Relaxed surfaces of SrAl2O4 (C2)

Miller indices refer to the conventional cell with roughly a = 9.0 Å, b = 5.1 Å, c = 8.5 Å, beta = 93.6°. A slab's termination, or an adsorbate's site, needn't be the most stable one. Unless it was free, the lattice is the bulk crystal's, which may come from another functional.

A (10-1) slab (32 Al, 64 O and 16 Sr atoms), relaxed in r2SCAN with the first 44 atoms held:
112
Lattice="10.1348 0 0 0 11.963 0 0 0 28.1308" pbc="T T F"
O 1.574 7.871 12.179
O 6.641 7.871 12.179
Al 4.903 8.06 12.305
Al 9.97 8.06 12.305
Sr 2.54 10.239 12.338
Sr 7.608 10.239 12.338
O 3.805 0.438 12.427
O 8.872 0.438 12.427
O 1.271 2.034 12.521
O 6.338 2.034 12.521
Sr 0.007 4.196 12.61
Sr 5.074 4.196 12.61
Al 2.369 6.376 12.643
Al 7.436 6.376 12.643
O 4.108 6.564 12.769
O 9.175 6.564 12.769
Al 0.109 1.002 13.346
Al 5.177 1.002 13.346
O 4.503 9.191 13.577
O 9.57 9.191 13.577
O 1.668 5.636 14.065
O 6.736 5.636 14.065
O 0.999 11.617 14.065
O 6.066 11.617 14.065
O 4.503 2.08 14.554
O 9.57 2.08 14.554
Al 0.109 10.269 14.785
Al 5.177 10.269 14.785
O 4.108 4.707 15.362
O 9.175 4.707 15.362
Al 2.369 4.896 15.488
Al 7.436 4.896 15.488
Sr 0.007 7.076 15.521
Sr 5.074 7.076 15.521
O 1.271 9.238 15.61
O 6.338 9.238 15.61
O 3.805 10.833 15.704
O 8.872 10.833 15.704
Sr 2.54 1.032 15.793
Sr 7.608 1.032 15.793
Al 4.903 3.212 15.826
Al 9.97 3.212 15.826
O 1.574 3.4 15.952
O 6.641 3.4 15.952
O 8.101 0.759 8.084
O 3.632 10.029 8.298
O 5.723 6.895 8.413
O 9.321 10.094 8.657
Al 5.424 5.325 8.884
Sr 3.282 7.756 8.929
O 6.628 10.029 8.912
Al 7.972 11.2 8.926
Sr 5.951 1.487 8.956
O 6.482 3.975 9.01
Sr 10.048 1.856 9.05
O 1.164 4.164 9.089
O 0.782 7.431 9.097
Sr 7.721 7.868 9.144
O 3.785 5.188 9.272
Al 2.777 11.253 9.354
Al 5.006 10.156 9.472
Al 0.52 5.763 9.626
Al 0.291 9.15 9.617
O 8.958 5.496 9.729
O 4.424 11.779 9.839
O 1.961 0.779 9.965
Al 2.607 4.241 10.095
O 1.708 10.034 10.073
Al 7.757 4.332 10.197
O 7.325 0.094 10.464
O 8.475 2.821 10.779
O 4.527 8.948 10.772
O 9.271 8.772 10.904
O 3.427 3.029 11.017
O 1.721 5.414 11.195
O 6.907 5.187 11.443
Al 2.673 1.5 11.5
Al 7.714 1.4 11.599
Al 2.647 9.872 16.532
Al 7.741 9.771 16.631
O 1.84 6.084 16.687
O 6.789 5.857 16.936
O 8.494 8.242 17.114
O 4.204 2.499 17.227
O 9.595 2.323 17.359
O 3.407 8.45 17.351
O 2.257 11.178 17.667
Al 2.69 6.94 17.934
Al 7.674 7.031 18.036
O 6.776 1.237 18.058
O 7.028 10.493 18.165
O 9.491 11.456 18.292
O 3.891 5.775 18.402
Al 5.358 2.121 18.514
Al 5.587 5.509 18.505
Al 10.073 1.115 18.659
Al 7.844 0.019 18.776
O 8.852 6.084 18.859
Sr 2.654 3.404 18.987
O 5.849 3.84 19.034
O 6.231 7.108 19.042
O 1.415 7.296 19.121
Sr 4.981 9.415 19.08
Al 2.905 0.072 19.204
O 1.561 1.243 19.219
Sr 8.349 3.516 19.202
Al 0.357 5.946 19.246
Sr 0.883 9.784 19.175
O 4.254 1.177 19.474
O 0.656 4.376 19.718
O 8.7 1.242 19.833
O 3.033 10.512 20.046

A (110) slab (12 Al, 24 O and 6 Sr atoms), relaxed in r2SCAN with the first 14 atoms held:
42
Lattice="5.1534 0 0 -0.4715 8.4887 0 0 0 27.3653" pbc="T T F"
Sr 4.694 6.442 12.13
O 1.371 8.235 12.11
Sr -0.018 2.046 12.242
O 2.8 4.834 12.463
O 2.762 2.148 13.159
Al 2.656 0.437 13.505
O 3.862 8.443 13.633
Al 2.346 3.746 13.749
O 0.633 3.585 14.11
O -0.016 6.233 14.629
O 1.763 0.168 14.99
Al -0.304 7.923 14.979
Al 4.89 4.599 15.213
O 3.181 4.148 15.255
O 4.055 0.035 7.788
Sr 2.926 6.268 7.901
O 0.047 5.274 8.031
Sr 2.605 1.979 8.125
O 0.153 2.385 8.667
Al 5.071 0.65 9.038
Al -0.218 4.039 9.198
O 1.544 0.12 9.305
O 3.161 3.913 9.55
O 2.666 6.462 10.339
O 4.119 0.59 10.543
Al 2.171 8.128 10.553
O 0.565 4.336 10.796
Al 2.266 4.798 10.782
Sr 2.247 6.351 16.292
Sr 1.918 2.279 16.527
O 4.087 7.92 16.548
O 0.295 4.544 16.919
O 4.308 2.045 17.294
Al 4.801 0.493 17.952
O 2.727 4.212 18.035
Al 4.317 3.591 18.089
O 1.352 0.713 18.291
Al 1.275 4.823 18.69
O 1.414 6.521 18.728
Al 1.863 8.097 19.109
O 3.469 8.469 19.351
O 0.135 3.861 19.472
